Relaxed structures: P-4m2 AlGaAs2(001) [zincblende (100)] on Pmc21 InGaN2(100) [wurtzite (11-20)]

2 cells of AlGaAs2(001) on 1 of InGaN2(100), with [110] along [001]; the film is strained by +3.5% and −3.6% in the plane and +0.2% along its normal. The learned potential PET-MAD placed the film on the substrate, for up to three pairs of terminations. DFT then relaxed up to 6 Å on each side of the interface, with the rest of the substrate held and the rest of the film rigid, and the same atoms of each slab alone.

The strained slab of P-4m2 AlGaAs2(001) [zincblende (100)] alone (8 Al, 16 As and 8 Ga atoms), relaxed in r2SCAN+rVV10:
32
Lattice="5.4497 0 0 0 5.8485 0 0 0 33.6" pbc="T T F"
Ga 3.265 3.245 6.651
As 1.692 1.595 6.758
As 4.84 4.893 6.757
Al 3.266 0.321 8.254
Al 0.541 3.245 8.281
As 4.622 1.78 9.701
As 1.913 4.709 9.701
Ga 0.542 0.32 11.118
Ga 3.267 3.244 11.123
As 1.905 1.781 12.541
As 4.63 4.705 12.541
Al 3.268 0.318 13.96
Al 0.543 3.242 13.96
As 4.632 1.78 15.377
As 1.907 4.704 15.377
Ga 0.545 0.316 16.802
Ga 3.27 3.24 16.802
As 1.905 1.781 18.225
As 4.63 4.705 18.225
Al 3.268 0.318 19.643
Al 0.543 3.242 19.643
As 4.632 1.78 21.061
As 1.907 4.704 21.061
Ga 0.545 0.316 22.485
Ga 3.27 3.24 22.485
As 1.899 1.779 23.898
As 4.638 4.704 23.9
Al 3.268 0.317 25.329
Al 0.544 3.24 25.348
As 4.414 1.97 26.834
As 2.116 4.514 26.833
Ga 0.535 0.313 26.886

The interface (8 Al, 16 As, 22 Ga, 14 In and 28 N atoms), relaxed in r2SCAN+rVV10:
88
Lattice="5.4497 0 0 0 5.8485 0 0 0 57.6" pbc="T T F"
N 4.89 1.085 6.851
N 2.165 4.765 6.851
In 2.839 0.889 6.959
In 0.112 4.96 6.956
Ga 0.002 1.978 8.468
N 1.946 2.096 8.461
N 4.671 3.754 8.459
Ga 2.727 3.872 8.468
In 2.729 1.014 10.168
N 4.904 1.08 10.167
In 0.004 4.834 10.167
N 2.178 4.769 10.168
Ga 0.007 1.987 11.828
N 1.951 2.085 11.828
N 4.676 3.763 11.828
Ga 2.732 3.862 11.828
In 2.726 1.012 13.498
N 4.896 1.078 13.498
In 0.001 4.837 13.498
N 2.172 4.771 13.498
Ga 0.007 1.987 15.169
N 1.951 2.085 15.169
N 4.676 3.763 15.169
Ga 2.732 3.862 15.169
In 2.726 1.012 16.84
N 4.896 1.078 16.84
In 0.001 4.837 16.84
N 2.172 4.771 16.84
Ga 0.007 1.987 18.51
N 1.951 2.085 18.51
N 4.676 3.763 18.51
Ga 2.732 3.862 18.51
In 2.726 1.012 20.181
N 4.896 1.078 20.181
In 0.001 4.837 20.181
N 2.172 4.771 20.181
Ga 0.007 1.987 21.851
N 1.951 2.085 21.851
N 4.676 3.763 21.851
Ga 2.732 3.862 21.851
In 2.726 1.012 23.522
N 4.896 1.078 23.522
In 0.001 4.837 23.522
N 2.172 4.771 23.522
Ga 5.447 2.003 25.188
N 1.948 2.066 25.212
Ga 2.737 3.841 25.165
N 4.675 3.775 25.182
In 2.731 0.944 26.846
N 2.126 4.723 26.823
N 4.893 1.102 26.862
In 5.42 4.866 26.905
Ga 2.764 3.724 28.37
Ga 5.448 2.125 28.472
N 4.606 3.799 28.477
N 1.949 1.943 28.613
Ga 2.685 0.855 30.017
As 1.722 4.603 30.625
As 4.709 1.748 30.837
Al 3.303 3.36 32.09
Al 0.491 0.203 32.219
As 1.946 1.767 33.494
As 4.633 4.644 33.664
Ga 3.26 0.318 34.995
Ga 0.589 3.162 35
As 4.646 1.743 36.419
As 1.921 4.667 36.419
Al 0.559 0.279 37.837
Al 3.284 3.204 37.837
As 1.923 1.741 39.255
As 4.648 4.665 39.255
Ga 3.286 0.277 40.679
Ga 0.561 3.201 40.679
As 4.646 1.743 42.102
As 1.921 4.667 42.102
Al 0.559 0.279 43.521
Al 3.284 3.204 43.521
As 1.923 1.741 44.938
As 4.648 4.665 44.938
Ga 3.286 0.277 46.362
Ga 0.561 3.201 46.362
As 4.654 1.742 47.777
As 1.915 4.665 47.775
Al 0.56 0.278 49.226
Al 3.284 3.203 49.206
As 2.132 1.551 50.711
As 4.43 4.856 50.711
Ga 0.551 3.199 50.763
